Relaxed point defects in Sc5Tl3O12 (Pm)

Each is one defect in a periodic cell, named by the atoms that it adds and removes. Nearby atoms may have rearranged, and its site needn't be the most stable one. Unless it was free, the lattice is the bulk crystal's, which may come from another functional.

One O vacancy (O47Sc20Tl12), relaxed in r2SCAN:
79
Lattice="0.0205 0 10.8359 -5.5789 -7.9937 5.3877 0 -15.9875 0" pbc="T T T"
O -1.177 -9.274 1.637
O -1.19 -17.381 1.664
O -0.817 -14.659 1.793
O -0.829 -6.54 1.819
Sc -2.629 -14.017 2.682
Sc -2.677 -6.095 2.679
Tl -0.221 -4.109 2.786
O -3.256 -15.966 3.305
O -3.258 -7.981 3.297
O -1.557 -5.386 4.338
O -1.96 -18.37 4.533
O -1.672 -13.585 4.5
O -0.358 -15.973 4.642
O -1.991 -10.374 4.555
O -0.393 -7.95 4.609
Tl -3.04 -20.117 5.327
Tl -3.055 -12.135 5.33
Sc -5.513 -22.062 5.392
Tl -2.556 -16.066 5.408
Sc -5.535 -14.082 5.395
Sc -0.06 -9.975 5.354
Tl -2.56 -8.153 5.393
Sc -0.07 -1.997 5.432
Sc -0.023 -14.119 5.565
O -5.164 -19.958 5.956
O -5.218 -11.97 6.017
O -3.614 -6.416 6.302
O -3.738 -14.477 6.402
O -4.054 -17.281 6.505
O -4.086 -9.294 6.544
O -1.153 -17.352 7.104
O -1.181 -9.298 7.078
O -0.731 -6.58 7.239
O -0.792 -14.611 7.293
O -2.343 -11.962 7.472
O -2.408 -4.014 7.521
Sc -5.27 -16.174 8.017
Sc -5.339 -8.264 8.034
Sc -2.482 -6.153 8.009
Sc -2.841 -17.969 8.112
Sc -2.666 -14.067 8.127
Sc -2.821 -9.997 8.098
Tl -0.203 -12.078 8.201
Tl -0.203 -4.059 8.193
Tl -5.246 -20.416 8.285
O -3.201 -15.941 8.765
O -3.314 -7.879 8.758
O -4.744 -18.14 8.944
O -4.761 -10.295 8.953
O -4.318 -13.35 9.184
O -1.54 -13.382 9.774
O -1.636 -5.41 9.759
O -1.93 -18.41 9.938
O -1.963 -10.376 9.94
O -0.381 -7.966 10.014
O -0.353 -15.993 10.059
Sc -5.478 -14.07 10.79
Tl -3.01 -12.127 10.811
Sc -0.053 -2.01 10.845
Tl -2.981 -20.094 10.856
Tl -2.51 -16.106 10.882
Sc -0.058 -10.017 10.868
Tl -2.527 -8.122 10.855
O -5.166 -19.99 11.346
O -5.217 -11.965 11.428
O -3.646 -14.441 11.745
O -3.639 -6.373 11.651
O -4.061 -17.322 11.932
O -4.053 -9.306 11.948
O -2.387 -11.998 12.917
O -2.378 -3.976 12.956
Sc -5.262 -16.222 13.443
Sc -2.827 -17.987 13.541
Sc -2.748 -10.067 13.495
Sc -5.281 -8.278 13.496
O -4.767 -18.276 14.363
O -4.721 -10.294 14.386
O -4.347 -21.398 14.539
O -4.355 -13.365 14.598
